Relaxed structures from a DFT study of Au on Si's site in Si (Fd-3m)

They can include metastable forms and reference structures, such as a clean host or a free molecule. Learned potentials proposed many of the starting structures, and made any amorphous part.

A periodic cell (AuSi255, charge -1), relaxed in DD-r2SCAN (8.5% exact exchange):
256
Lattice="-10.8755 10.8755 10.8755 10.8755 -10.8755 10.8755 10.8755 10.8755 -10.8755" pbc="T T T"
Si 12.219 9.503 -6.807
Si 9.496 12.236 -6.816
Si 8.153 8.13 -5.451
Si 10.845 10.87 -5.468
Si 13.59 8.154 -5.445
Si 4.068 4.075 -4.067
Si 9.518 4.077 -4.066
Si 14.96 4.086 -4.071
Si 6.792 6.781 -4.082
Si 12.232 6.796 -4.081
Si 4.084 9.508 -4.086
Si 9.506 9.503 -4.093
Si 6.797 12.235 -4.089
Si 5.433 2.717 -2.711
Si 10.886 2.721 -2.708
Si 16.318 2.726 -2.709
Si 2.714 5.439 -2.712
Si 8.157 5.436 -2.712
Si 13.599 5.45 -2.714
Si 5.44 8.149 -2.723
Si 10.868 8.154 -2.723
Si 2.729 10.873 -2.73
Si 8.153 10.87 -2.73
Si 5.441 13.599 -2.73
Si 2.726 16.315 -2.723
Si 4.069 1.362 -1.353
Si 9.525 1.357 -1.353
Si 6.797 4.075 -1.355
Si 12.242 4.086 -1.353
Si 4.08 6.796 -1.357
Si 9.513 6.798 -1.357
Si 1.371 9.517 -1.362
Si 6.796 9.514 -1.364
Si 12.224 9.519 -1.369
Si 4.084 12.237 -1.369
Si 9.509 12.232 -1.369
Si 1.37 14.95 -1.369
Si 1.351 20.384 -1.353
Si 14.973 1.361 -1.34
Si 20.372 1.358 -1.34
Si 5.432 0.001 0.002
Si 10.887 -0.006 0.004
Si 16.322 -0.01 0.009
Si 2.707 2.724 0.004
Si 8.161 2.717 0.002
Si 13.604 2.726 0.005
Si 5.438 5.435 0.002
Si 10.879 5.445 0.003
Si 2.725 8.158 0
Si 8.154 8.158 0.001
Si 0.017 10.879 -0.009
Si 5.439 10.877 -0.005
Si 10.867 10.877 -0.004
Si 2.726 13.593 -0.004
Si 8.154 13.593 -0.005
Si -0.005 16.284 0.004
Si 2.714 19.024 0.003
Si 9.521 -1.362 1.36
Si 1.348 1.359 1.36
Si 6.797 1.359 1.36
Si 12.245 1.359 1.36
Si 17.672 1.359 1.36
Si 4.073 4.08 1.36
Si 9.521 4.08 1.359
Si 14.961 4.096 1.359
Si 1.355 6.813 1.364
Si 6.797 6.797 1.36
Si 12.238 6.813 1.355
Si 4.082 9.519 1.359
Si 9.511 9.519 1.36
Si -1.371 9.589 1.391
Si 1.371 12.235 1.36
Si 6.797 12.235 1.36
Si 4.082 14.95 1.36
Si 1.355 17.656 1.355
Si 5.438 -2.717 2.717
Si 2.707 -0.006 2.716
Si 8.161 0.001 2.717
Si 13.604 -0.008 2.714
Si 19.023 -0.01 2.71
Si -0.01 2.726 2.714
Si 5.432 2.717 2.717
Si 10.887 2.724 2.716
Si 16.322 2.728 2.71
Si 2.714 5.445 2.716
Si 8.156 5.435 2.717
Si 13.607 5.464 2.716
Si -0.005 8.185 2.715
Si 5.439 8.158 2.719
Si 10.869 8.158 2.72
Si 2.726 10.877 2.723
Si 8.154 10.877 2.724
Si 0.017 13.59 2.729
Si 5.439 13.593 2.724
Si 2.725 16.312 2.72
Si -0.013 19.006 2.716
Si -2.636 11.004 2.803
Si 4.08 -4.077 4.076
Si 6.797 -1.357 4.074
Si 12.242 -1.368 4.072
Si 17.671 -1.377 4.071
Si 4.069 1.357 4.072
Si 9.525 1.362 4.072
Si 14.973 1.358 4.059
Si 1.351 4.086 4.072
Si 6.796 4.075 4.074
Si 12.25 4.091 4.069
Si -1.361 6.823 4.077
Si 4.08 6.798 4.077
Si 9.514 6.796 4.076
Si 1.37 9.519 4.088
Si 6.797 9.514 4.084
Si 12.222 9.517 4.081
Si -4.048 9.589 4.067
Si 4.084 12.232 4.088
Si 9.509 12.237 4.088
Si 1.371 14.953 4.081
Si -1.378 17.627 4.06
Si -1.269 12.244 4.169
Si 5.44 -5.431 5.442
Si 10.868 -5.436 5.442
Si 8.157 -2.718 5.431
Si 13.599 -2.732 5.433
Si 5.433 0.001 5.43
Si 10.886 -0.002 5.427
Si 16.318 -0.008 5.428
Si -2.725 2.726 5.428
Si 2.708 2.721 5.427
Si 8.16 2.717 5.43
Si 13.624 2.724 5.408
Si -0.005 5.45 5.433
Si 5.437 5.436 5.431
Si 10.879 5.44 5.431
Si 8.153 8.149 5.442
Si -2.723 8.185 5.434
Si 2.726 8.154 5.442
Si 5.441 10.87 5.45
Si 10.864 10.873 5.449
Si 2.729 13.596 5.449
Si -5.434 16.284 5.433
Si 0 16.304 5.438
Si -5.448 10.879 5.455
Si 0.061 10.873 5.499
Si -2.71 13.59 5.455
Si 9.506 -6.785 6.812
Si 6.792 -4.062 6.801
Si 12.232 -4.078 6.8
Si 4.068 -1.356 6.787
Si 9.518 -1.359 6.785
Si 1.316 1.361 6.754
Si 6.797 1.359 6.786
Si 12.278 1.357 6.754
Si -1.366 4.086 6.79
Si 4.075 4.077 6.785
Si 9.525 4.075 6.787
Si 14.963 4.091 6.782
Si -4.074 6.813 6.794
Si 1.362 6.796 6.8
Si 6.801 6.781 6.801
Si 12.237 6.797 6.795
Si -6.8 9.517 6.81
Si -1.35 9.519 6.808
Si 4.087 9.503 6.812
Si 9.509 9.508 6.805
Si -4.079 12.235 6.809
Si 1.402 12.236 6.841
Si 6.797 12.235 6.808
Si 2.657 -0.002 8.096
Si 8.166 0.003 8.14
Si -0.012 2.721 8.146
Si 5.428 2.715 8.14
Si 10.936 2.72 8.096
Si 10.845 -8.151 8.187
Si 8.153 -5.412 8.17
Si 5.441 -2.69 8.161
Si 10.876 -2.71 8.156
Si -2.722 5.445 8.152
Si 2.718 5.429 8.156
Si 8.152 5.409 8.161
Si 5.44 8.13 8.17
Si 10.87 8.144 8.162
Si -5.439 8.158 8.163
Si 0.004 8.154 8.164
Si -8.168 10.873 8.168
Si -2.715 10.877 8.165
Si 2.748 10.87 8.187
Si 8.151 10.868 8.167
Si 9.606 1.35 9.425
Si 3.987 1.369 9.425
Si 6.796 -6.78 9.524
Si 12.219 -6.785 9.526
Si 4.079 -4.053 9.518
Si 9.497 -4.033 9.535
Si 6.766 -1.286 9.527
Si 6.828 4.005 9.527
Si -4.078 4.08 9.511
Si 1.347 4.077 9.514
Si -6.795 6.796 9.518
Si -1.362 6.798 9.519
Si 4.096 6.751 9.535
Si 9.514 6.771 9.518
Si -4.079 9.519 9.521
Si 1.374 9.503 9.526
Si 6.798 9.498 9.524
Si 5.353 0.129 10.792
Si 8.24 2.59 10.792
Si 8.147 -8.147 10.885
Si 5.441 -5.41 10.879
Si 10.862 -5.412 10.879
Si 2.723 -2.69 10.88
Si 8.14 -2.644 10.891
Si 2.701 2.715 10.866
Si -5.436 5.435 10.876
Si -0.007 5.436 10.875
Si 5.453 5.362 10.891
Si 2.731 8.13 10.879
Si 8.153 8.128 10.879
Si -2.72 8.158 10.878
Si 10.865 10.868 10.881
Si 9.508 -6.78 12.236
Si 6.797 -4.036 12.235
Si 4.089 -1.287 12.204
Si 1.347 1.359 12.235
Au 6.797 1.359 12.235
Si 9.504 4.005 12.204
Si -1.364 4.075 12.235
Si -4.079 6.797 12.235
Si 1.363 6.781 12.24
Si 6.797 6.755 12.235
Si -6.803 9.514 12.234
Si 4.085 9.498 12.236
Si 9.508 9.498 12.234
Si 4.089 4.005 12.266
Si 8.153 -5.41 13.591
Si 5.453 -2.644 13.579
Si 2.701 0.003 13.604
Si -0.008 2.717 13.599
Si -2.721 5.435 13.594
Si 2.723 5.409 13.591
Si 8.141 5.362 13.579
Si 0.004 8.149 13.592
Si 5.441 8.128 13.591
Si 5.354 2.589 13.678
Si 6.798 -6.78 14.947
Si 4.096 -4.033 14.936
Si 6.766 4.005 14.943
Si 3.987 1.35 15.045
Si -4.079 4.08 14.959
Si 1.348 4.075 14.964
Si -1.362 6.796 14.952
Si 4.079 6.771 14.953
Si 5.44 -5.412 16.301
Si 2.718 -2.71 16.314
Si -2.723 2.724 16.325
Si 2.657 2.72 16.375
Si 1.316 1.357 17.716

A periodic cell (AuSi255, charge +1), relaxed in r2SCAN:
256
Lattice="-10.8885 10.8885 10.8885 10.8885 -10.8885 10.8885 10.8885 10.8885 -10.8885" pbc="T T T"
Si 9.536 9.534 -9.526
Si 10.894 8.17 -8.167
Si 8.179 10.901 -8.169
Si 6.814 9.534 -6.814
Si 8.177 8.171 -5.459
Si 10.888 5.443 -5.442
Si 9.526 4.082 -4.081
Si 6.819 6.799 -4.11
Si 12.249 6.805 -4.083
Si 9.526 9.529 -4.085
Si 6.803 12.248 -4.083
Si 4.084 14.971 -4.085
Si 5.462 8.173 -2.767
Si 5.44 2.726 -2.727
Si 10.884 2.734 -2.707
Si 16.337 2.725 -2.722
Si 8.159 5.446 -2.723
Si 13.611 5.444 -2.724
Si 10.887 8.166 -2.724
Si 8.161 10.886 -2.722
Si 5.441 13.606 -2.722
Si 4.075 1.376 -1.36
Si 9.52 1.37 -1.351
Si 6.79 4.09 -1.36
Si 12.251 4.092 -1.354
Si 4.103 6.788 -1.433
Si 9.523 6.806 -1.364
Si 6.795 9.516 -1.366
Si 12.247 9.518 -1.354
Si 4.071 12.24 -1.366
Si 4.074 17.692 -1.354
Si 14.98 1.374 -1.349
Si 9.518 12.236 -1.349
Si 6.792 14.963 -1.349
Si 2.694 8.139 -0.16
Si 0.004 0.007 -0.002
Si 5.431 0.013 0.003
Si 10.883 0.01 0.007
Si 16.353 0.021 0.004
Si 2.707 2.744 0
Si 8.153 2.735 0.003
Si 13.613 2.733 0.006
Si 5.422 5.459 0
Si 10.884 5.45 0.001
Si 8.159 8.162 -0.002
Si 13.614 8.16 0.001
Si 5.403 10.847 -0.008
Si 0.014 10.867 0
Si 10.885 10.878 0.006
Si 2.717 13.604 -0.002
Si 8.145 13.589 0.004
Si 0.005 16.329 0.001
Si 5.433 16.33 0.006
Si 2.716 19.059 0.001
Si 4.074 -1.355 1.36
Si 9.513 -1.347 1.361
Si 14.985 -1.347 1.362
Si 1.36 1.37 1.361
Si 6.774 1.392 1.36
Si 12.249 1.371 1.361
Si 17.724 1.392 1.362
Si 9.52 4.092 1.36
Si 14.977 4.092 1.362
Si -1.288 4.156 1.354
Si 4.009 4.156 1.369
Au 1.361 6.805 1.361
Si 6.795 6.805 1.361
Si 12.249 6.805 1.361
Si -1.288 9.454 1.369
Si 4.009 9.454 1.354
Si 9.52 9.519 1.362
Si 1.36 12.24 1.361
Si 6.774 12.219 1.362
Si -1.353 14.965 1.36
Si 4.074 14.965 1.362
Si 1.36 17.694 1.361
Si 10.881 -2.715 2.715
Si 16.342 -2.717 2.715
Si 2.717 0.007 2.724
Si 8.145 0.021 2.719
Si 13.615 0.01 2.715
Si 0.014 2.744 2.722
Si 10.885 2.733 2.717
Si 16.345 2.735 2.719
Si 5.403 2.763 2.731
Si 8.159 5.449 2.724
Si -2.701 5.459 2.722
Si 13.614 5.45 2.722
Si 5.422 8.151 2.722
Si 10.884 8.16 2.722
Si -2.682 10.847 2.731
Si 2.707 10.867 2.722
Si 8.153 10.876 2.719
Si 0.004 13.604 2.724
Si 5.431 13.598 2.719
Si -2.712 16.33 2.717
Si 2.716 16.329 2.722
Si 2.694 5.472 2.883
Si 0.027 8.139 2.883
Si 1.361 -1.357 4.087
Si 6.792 -1.353 4.071
Si 12.249 -1.354 4.068
Si -1.354 1.376 4.083
Si 4.071 1.371 4.088
Si 9.518 1.374 4.071
Si 14.978 1.37 4.074
Si -4.069 4.09 4.083
Si 6.795 4.094 4.088
Si 12.247 4.092 4.077
Si 9.523 6.805 4.087
Si -4.074 9.516 4.088
Si 6.79 9.52 4.083
Si 12.251 9.518 4.077
Si -1.35 12.24 4.088
Si 4.075 12.235 4.083
Si 9.52 12.24 4.074
Si -4.071 14.963 4.071
Si 1.36 14.968 4.087
Si 6.796 14.965 4.074
Si -1.353 17.692 4.077
Si 4.074 17.696 4.077
Si 1.343 4.063 4.156
Si -1.382 6.788 4.156
Si 4.103 6.823 4.156
Si 1.378 9.548 4.156
Si 2.721 -2.721 5.446
Si 8.155 -2.719 5.421
Si 13.613 -2.719 5.419
Si 0.001 0.006 5.446
Si 5.441 0.005 5.444
Si 10.885 0.011 5.421
Si 16.339 0.007 5.429
Si 8.161 2.725 5.444
Si 13.614 2.734 5.43
Si -5.439 5.446 5.446
Si 10.887 5.444 5.446
Si 8.159 8.165 5.446
Si -5.44 10.886 5.444
Si 10.884 10.877 5.43
Si -2.72 13.606 5.444
Si 2.72 13.604 5.446
Si 8.159 13.604 5.429
Si 5.432 16.328 5.43
Si -2.719 2.726 5.45
Si 2.728 2.703 5.489
Si -0.01 5.434 5.505
Si 5.462 5.438 5.489
Si -2.741 8.173 5.489
Si 2.731 8.176 5.505
Si -0.007 10.907 5.489
Si 5.44 10.885 5.45
Si 6.79 -4.077 6.778
Si 12.249 -4.083 6.769
Si 4.084 -1.36 6.808
Si 14.974 -1.359 6.779
Si 9.513 -1.347 6.768
Si 1.355 1.346 6.833
Si 6.803 1.363 6.806
Si 12.243 1.376 6.778
Si -1.375 4.07 6.844
Si 4.085 4.081 6.832
Si 9.526 4.082 6.808
Si -4.098 6.799 6.833
Si 1.36 6.805 6.843
Si 6.819 6.811 6.833
Si 12.249 6.805 6.806
Si -6.805 9.529 6.807
Si -1.364 9.53 6.832
Si 4.096 9.541 6.844
Si 9.526 9.528 6.804
Si -4.082 12.248 6.806
Si 1.366 12.264 6.833
Si 6.806 12.251 6.805
Si 4.084 14.97 6.804
Si 8.147 -5.451 8.122
Si 13.62 -5.454 8.106
Si 10.878 -2.712 8.106
Si 13.616 0.019 8.122
Si 5.45 -2.724 8.165
Si 2.726 -0.012 8.181
Si 8.169 -0.004 8.161
Si -0.004 2.711 8.19
Si 5.451 2.715 8.182
Si 10.889 2.716 8.165
Si -2.734 5.441 8.19
Si 2.725 5.441 8.192
Si 8.177 5.44 8.181
Si 13.61 5.443 8.165
Si -5.456 8.171 8.181
Si -0.004 8.169 8.192
Si 5.455 8.169 8.19
Si 10.888 8.167 8.165
Si -2.73 10.895 8.182
Si 2.725 10.9 8.19
Si 8.169 10.893 8.167
Si 9.538 -9.518 9.523
Si 6.815 -6.794 9.523
Si 12.267 -6.826 9.455
Si 4.087 -4.084 9.524
Si 9.506 -4.066 9.455
Si 6.82 -1.368 9.528
Si 12.231 -1.341 9.455
Si 9.534 1.346 9.528
Si 4.089 1.352 9.537
Si 1.36 4.076 9.543
Si 6.814 4.077 9.537
Si 12.25 4.079 9.524
Si -1.369 6.805 9.543
Si 4.09 6.806 9.543
Si 9.536 6.807 9.534
Si -4.093 9.534 9.537
Si 1.361 9.535 9.543
Si 6.818 9.536 9.54
Si 10.915 -5.417 10.728
Si 8.207 -8.125 10.88
Si 5.45 -5.44 10.887
Si 8.187 -2.737 10.889
Si 5.456 -0.013 10.892
Si 2.726 2.712 10.896
Si 8.179 2.71 10.892
Si -0.007 5.437 10.896
Si 5.453 5.439 10.896
Si -2.732 8.171 10.896
Si 2.728 8.173 10.896
Si 8.176 8.169 10.894
Si 6.814 -4.083 12.25
Si 4.089 -1.37 12.249
Si 6.836 1.33 12.249
Si 1.36 1.351 12.25
Si 4.097 4.069 12.249
Si -4.093 6.805 12.25
Si 1.36 6.805 12.25
Si 6.814 6.805 12.25
Si -1.376 4.069 12.25
Si 5.45 -2.727 13.613
Si 2.724 -0.011 13.605
Si -0.005 2.712 13.604
Si 5.465 2.701 13.607
Si -2.732 5.439 13.604
Si 2.728 5.437 13.604
Si -5.455 8.169 13.605
Si 4.087 -4.082 14.975
Si 4.091 1.348 14.96
Si 1.361 4.076 14.956
Si -1.369 6.806 14.956
Si 4.09 6.805 14.956
Si 2.723 -2.722 16.335
Si 2.725 2.711 16.309
Si -0.004 5.441 16.307
Si 5.455 5.441 16.309
Si 1.366 1.346 17.667
Si -1.364 4.081 17.667
Si 4.096 4.07 17.656
Si -0.007 2.703 19.01
Si 2.72 0.006 19.054
Si 1.36 -1.357 20.413

A periodic cell (AuSi255, charge -1), relaxed in r2SCAN:
256
Lattice="-10.8885 10.8885 10.8885 10.8885 -10.8885 10.8885 10.8885 10.8885 -10.8885" pbc="T T T"
Si 12.234 9.515 -6.815
Si 9.508 12.251 -6.824
Si 8.163 8.14 -5.457
Si 13.606 8.164 -5.451
Si 10.858 10.883 -5.474
Si 4.073 4.08 -4.072
Si 9.53 4.082 -4.071
Si 14.977 4.091 -4.076
Si 6.801 6.79 -4.086
Si 12.246 6.804 -4.086
Si 4.089 9.519 -4.09
Si 9.518 9.515 -4.098
Si 6.805 12.249 -4.093
Si 5.44 2.72 -2.714
Si 10.899 2.724 -2.711
Si 16.337 2.729 -2.712
Si 2.717 5.446 -2.715
Si 8.166 5.442 -2.716
Si 13.615 5.456 -2.717
Si 5.446 8.159 -2.726
Si 10.881 8.164 -2.726
Si 2.732 10.886 -2.733
Si 8.163 10.883 -2.733
Si 5.447 13.615 -2.733
Si 2.729 16.334 -2.726
Si 4.074 1.363 -1.355
Si 9.536 1.358 -1.355
Si 6.805 4.08 -1.357
Si 12.256 4.091 -1.355
Si 4.084 6.804 -1.358
Si 9.524 6.806 -1.359
Si 1.372 9.529 -1.363
Si 6.804 9.525 -1.366
Si 12.238 9.53 -1.371
Si 9.521 12.247 -1.37
Si 4.089 12.252 -1.37
Si 1.371 14.968 -1.371
Si 1.353 20.408 -1.355
Si 14.99 1.362 -1.342
Si 20.396 1.359 -1.342
Si 5.439 0.001 0.002
Si 10.899 -0.005 0.003
Si 16.341 -0.01 0.009
Si 2.71 2.727 0.003
Si 8.17 2.72 0.002
Si 13.62 2.729 0.005
Si 5.444 5.442 0.002
Si 10.892 5.451 0.003
Si 2.728 8.168 0
Si 8.164 8.168 0.001
Si 0.016 10.893 -0.009
Si 5.446 10.89 -0.004
Si 10.88 10.89 -0.004
Si 2.729 13.609 -0.004
Si 8.164 13.609 -0.004
Si -0.004 16.305 0.004
Si 2.718 19.048 0.003
Si 9.532 -1.363 1.362
Si 1.35 1.361 1.361
Si 6.805 1.361 1.361
Si 12.259 1.361 1.361
Si 17.693 1.361 1.361
Si 4.078 4.085 1.362
Si 9.532 4.085 1.361
Si 14.978 4.1 1.36
Si 1.357 6.82 1.366
Si 6.805 6.805 1.361
Si 12.252 6.82 1.357
Si 4.087 9.53 1.361
Si 9.523 9.53 1.362
Si -1.372 9.598 1.392
Si 1.372 12.249 1.361
Si 6.805 12.249 1.361
Si 4.087 14.968 1.362
Si 1.357 17.678 1.357
Si 5.444 -2.72 2.721
Si 2.71 -0.005 2.719
Si 8.17 0.001 2.72
Si 13.62 -0.008 2.717
Si 19.045 -0.01 2.713
Si -0.01 2.729 2.717
Si 5.439 2.72 2.72
Si 10.899 2.727 2.719
Si 16.341 2.731 2.713
Si 8.165 5.442 2.721
Si 2.718 5.451 2.72
Si 13.623 5.47 2.719
Si -0.004 8.194 2.718
Si 5.445 8.168 2.722
Si 10.882 8.168 2.723
Si 2.729 10.89 2.726
Si 8.164 10.89 2.727
Si 0.016 13.606 2.732
Si 5.446 13.609 2.727
Si 2.728 16.331 2.723
Si -0.013 19.029 2.719
Si -2.641 11.012 2.804
Si 4.084 -4.082 4.081
Si 6.805 -1.358 4.079
Si 12.256 -1.369 4.077
Si 17.692 -1.379 4.076
Si 4.074 1.358 4.077
Si 9.536 1.363 4.077
Si 14.99 1.359 4.064
Si 1.353 4.091 4.077
Si 6.804 4.08 4.079
Si 12.264 4.095 4.074
Si -1.363 6.83 4.082
Si 4.085 6.806 4.082
Si 9.525 6.804 4.081
Si 1.371 9.53 4.093
Si 6.805 9.525 4.088
Si 12.237 9.528 4.086
Si -4.053 9.598 4.073
Si 4.089 12.247 4.092
Si 9.521 12.252 4.092
Si 1.372 14.97 4.086
Si -1.379 17.649 4.065
Si -1.273 12.256 4.172
Si 5.446 -5.438 5.449
Si 10.881 -5.443 5.449
Si 8.166 -2.721 5.438
Si 13.615 -2.735 5.44
Si 5.44 0.001 5.437
Si 10.899 -0.002 5.434
Si 16.337 -0.008 5.435
Si -2.728 2.729 5.435
Si 2.711 2.724 5.434
Si 8.17 2.72 5.437
Si 13.64 2.727 5.415
Si 5.443 5.442 5.438
Si 10.892 5.446 5.437
Si -0.005 5.456 5.44
Si -2.726 8.194 5.441
Si 2.729 8.164 5.449
Si 8.163 8.159 5.448
Si -5.441 16.304 5.44
Si 0 16.324 5.445
Si -5.454 10.892 5.461
Si 0.06 10.887 5.505
Si 5.447 10.883 5.456
Si 10.877 10.886 5.455
Si -2.713 13.606 5.461
Si 2.732 13.612 5.455
Si 9.518 -6.793 6.82
Si 6.801 -4.068 6.809
Si 12.246 -4.083 6.808
Si 4.073 -1.358 6.795
Si 9.529 -1.36 6.794
Si 1.317 1.362 6.762
Si 6.805 1.361 6.794
Si 12.292 1.359 6.762
Si -1.368 4.091 6.798
Si 4.08 4.082 6.794
Si 9.537 4.08 6.795
Si 14.981 4.095 6.791
Si -4.079 6.82 6.802
Si 1.363 6.804 6.808
Si 6.809 6.79 6.809
Si 12.252 6.806 6.803
Si -6.808 9.528 6.817
Si -1.352 9.53 6.816
Si 4.092 9.515 6.82
Si 9.521 9.519 6.813
Si -4.084 12.249 6.817
Si 6.805 12.249 6.816
Si 1.404 12.251 6.849
Si 2.661 -0.002 8.106
Si 10.948 2.723 8.106
Si 10.858 -8.161 8.196
Si 8.163 -5.419 8.179
Si 5.448 -2.694 8.171
Si 10.888 -2.714 8.166
Si 8.175 0.004 8.15
Si -0.011 2.724 8.156
Si 5.434 2.718 8.15
Si 2.721 5.435 8.166
Si 8.162 5.416 8.17
Si -2.725 5.451 8.162
Si 5.447 8.141 8.179
Si -5.445 8.168 8.173
Si 0.004 8.164 8.174
Si 10.883 8.154 8.171
Si -8.178 10.886 8.177
Si -2.719 10.89 8.174
Si 2.751 10.883 8.196
Si 8.161 10.881 8.176
Si 3.994 1.368 9.439
Si 9.615 1.354 9.439
Si 6.804 -6.788 9.535
Si 12.234 -6.793 9.537
Si 4.084 -4.058 9.529
Si 9.509 -4.039 9.546
Si 6.774 -1.29 9.538
Si 6.835 4.012 9.538
Si -4.083 4.085 9.523
Si 1.349 4.082 9.525
Si -6.803 6.804 9.529
Si -1.363 6.806 9.53
Si 4.101 6.76 9.545
Si 9.525 6.78 9.529
Si -4.084 9.53 9.532
Si 1.375 9.515 9.537
Si 6.806 9.51 9.535
Si 5.362 0.124 10.807
Si 8.248 2.598 10.807
Si 8.157 -8.157 10.898
Si 5.447 -5.417 10.892
Si 10.875 -5.419 10.892
Si 2.726 -2.695 10.892
Si 8.15 -2.649 10.904
Si 2.705 2.718 10.879
Si -5.443 5.442 10.889
Si -0.007 5.442 10.888
Si 5.459 5.37 10.904
Si 2.734 8.141 10.892
Si 8.162 8.139 10.892
Si -2.723 8.168 10.89
Si 10.878 10.881 10.894
Si 6.805 -4.042 12.25
Si 4.093 -1.29 12.219
Si 1.349 1.361 12.25
Au 6.805 1.361 12.25
Si 9.516 4.012 12.219
Si -1.366 4.08 12.249
Si -4.084 6.805 12.25
Si 6.805 6.764 12.25
Si -6.811 9.525 12.249
Si 9.52 9.51 12.249
Si 9.52 -6.788 12.251
Si 4.093 4.012 12.28
Si 1.364 6.79 12.254
Si 4.09 9.51 12.251
Si 8.162 -5.417 13.607
Si 5.459 -2.649 13.595
Si 2.705 0.004 13.62
Si -0.008 2.72 13.615
Si -2.724 5.442 13.61
Si 2.726 5.416 13.607
Si 8.151 5.37 13.595
Si 5.447 8.139 13.607
Si 0.004 8.159 13.608
Si 5.362 2.598 13.693
Si 6.806 -6.788 14.965
Si 4.101 -4.039 14.954
Si 6.774 4.012 14.961
Si -4.084 4.085 14.977
Si 1.35 4.08 14.982
Si -1.364 6.804 14.97
Si 4.084 6.78 14.97
Si 3.994 1.354 15.06
Si 5.447 -5.419 16.32
Si 2.721 -2.714 16.333
Si -2.726 2.727 16.344
Si 2.661 2.723 16.393
Si 1.317 1.359 17.737
